Relaxed surfaces of SiReAlAu3 (P4/nmm)

Miller indices refer to the conventional cell with roughly a = 3.1 Å, c = 19.0 Å. A slab's termination, or an adsorbate's site, needn't be the most stable one. Unless it was free, the lattice is the bulk crystal's, which may come from another functional.

A (001) slab with CO added as an adsorbate (Al8Au24CORe8Si8), relaxed in RPBE with the first 26 atoms held:
50
Lattice="6.3339 0 0 0 6.3339 0 0 0 33.918" pbc="T T F"
Au 0.792 0.792 6.307
Au 3.959 0.792 6.307
Au 2.375 2.509 7.881
Au 5.542 2.509 7.881
Au 2.375 5.409 7.881
Au 5.542 5.409 7.881
Au 0.792 0.792 9.858
Au 3.959 0.792 9.858
Au 0.792 3.959 9.858
Au 3.959 3.959 9.858
Al 2.375 2.375 11.351
Al 5.542 2.375 11.351
Al 2.375 5.542 11.351
Al 5.542 5.542 11.351
Re 0.792 0.792 12.921
Re 3.959 0.792 12.921
Re 0.792 3.959 12.921
Re 3.959 3.959 12.921
Si 2.375 2.375 14.084
Si 5.542 2.375 14.084
Si 2.375 5.542 14.084
Si 5.542 5.542 14.084
Si 0.792 0.792 15.474
Si 3.959 0.792 15.474
Si 0.792 3.959 15.474
Si 3.959 3.959 15.474
Re 2.374 2.375 16.639
Re 5.544 2.376 16.64
Re 2.373 5.543 16.639
Re 5.544 5.542 16.64
Al 0.79 0.793 18.208
Al 3.961 0.79 18.192
Al 0.793 3.957 18.198
Al 3.957 3.959 18.185
Au 2.396 2.376 19.686
Au 5.52 2.384 19.692
Au 2.39 5.541 19.685
Au 5.525 5.532 19.692
Au 0.803 0.792 21.566
Au 0.801 3.955 21.622
Au 3.955 0.776 21.735
Au 3.947 3.96 21.701
Au 5.665 2.225 23.527
Au 5.679 5.685 23.542
Au 2.256 2.247 23.555
Au 2.249 5.667 23.567
Au 3.992 3.956 24.871
Au 0.689 3.963 25.344
C 0.96 3.842 27.296
O 1.084 3.763 28.437

A (001) slab with CO added as an adsorbate (Al8Au24CORe8Si8), relaxed in RPBE with the first 26 atoms held:
50
Lattice="6.3339 0 0 0 6.3339 0 0 0 33.918" pbc="T T F"
Au 0.792 0.792 6.307
Au 3.959 0.792 6.307
Au 2.375 2.509 7.881
Au 5.542 2.509 7.881
Au 2.375 5.409 7.881
Au 5.542 5.409 7.881
Au 0.792 0.792 9.858
Au 3.959 0.792 9.858
Au 0.792 3.959 9.858
Au 3.959 3.959 9.858
Al 2.375 2.375 11.351
Al 5.542 2.375 11.351
Al 2.375 5.542 11.351
Al 5.542 5.542 11.351
Re 0.792 0.792 12.921
Re 3.959 0.792 12.921
Re 0.792 3.959 12.921
Re 3.959 3.959 12.921
Si 2.375 2.375 14.084
Si 5.542 2.375 14.084
Si 2.375 5.542 14.084
Si 5.542 5.542 14.084
Si 0.792 0.792 15.474
Si 3.959 0.792 15.474
Si 0.792 3.959 15.474
Si 3.959 3.959 15.474
Re 2.375 2.377 16.636
Re 5.542 2.373 16.635
Re 2.375 5.54 16.636
Re 5.542 5.543 16.635
Al 0.802 0.79 18.199
Al 3.949 0.79 18.199
Al 0.778 3.956 18.2
Al 3.973 3.956 18.2
Au 5.542 2.35 19.694
Au 2.375 2.395 19.687
Au 2.375 5.516 19.687
Au 5.542 5.562 19.694
Au 0.841 0.784 21.662
Au 3.909 0.784 21.662
Au 0.784 3.954 21.655
Au 3.966 3.954 21.655
Au 5.542 2.279 23.486
Au 5.542 5.626 23.49
Au 2.375 2.269 23.573
Au 2.375 5.634 23.577
Au 0.893 3.949 25.275
Au 3.858 3.949 25.275
C 5.542 3.893 26.615
O 5.542 3.827 27.784

A (001) slab with CO added as an adsorbate (Al8Au24CORe8Si8), relaxed in RPBE with the first 22 atoms held:
50
Lattice="6.3339 0 0 0 6.3339 0 0 0 33.918" pbc="T T F"
Au 0.792 3.959 6.33
Au 3.959 3.959 6.33
Au 2.375 2.224 7.848
Au 5.542 2.224 7.848
Au 2.375 5.693 7.848
Au 5.542 5.693 7.848
Au 0.792 0.792 9.743
Au 3.959 0.792 9.743
Au 0.792 3.959 9.743
Au 3.959 3.959 9.743
Au 2.375 2.375 11.718
Au 5.542 2.375 11.718
Au 2.375 5.542 11.718
Au 5.542 5.542 11.718
Al 0.792 0.792 13.212
Al 3.959 0.792 13.212
Al 0.792 3.959 13.212
Al 3.959 3.959 13.212
Re 2.375 2.375 14.781
Re 5.542 2.375 14.781
Re 2.375 5.542 14.781
Re 5.542 5.542 14.781
Si 0.792 0.791 15.94
Si 3.959 0.791 15.94
Si 0.792 3.958 15.938
Si 3.959 3.958 15.938
Si 2.375 2.374 17.332
Si 5.542 2.371 17.332
Si 2.375 5.54 17.332
Si 5.542 5.543 17.332
Re 0.795 0.789 18.495
Re 3.956 0.789 18.495
Re 0.79 3.956 18.497
Re 3.96 3.956 18.497
Al 5.542 2.374 20.049
Al 5.542 5.534 20.049
Al 2.375 2.392 20.058
Al 2.375 5.517 20.058
Au 0.792 0.786 21.548
Au 3.958 0.786 21.548
Au 0.754 3.954 21.557
Au 3.997 3.954 21.557
Au 2.375 2.469 23.47
Au 2.375 5.434 23.47
Au 5.542 2.475 23.559
Au 5.542 5.43 23.559
Au 0.692 0.784 25.253
Au 4.059 0.784 25.253
C 2.375 0.76 26.567
O 2.375 0.733 27.741
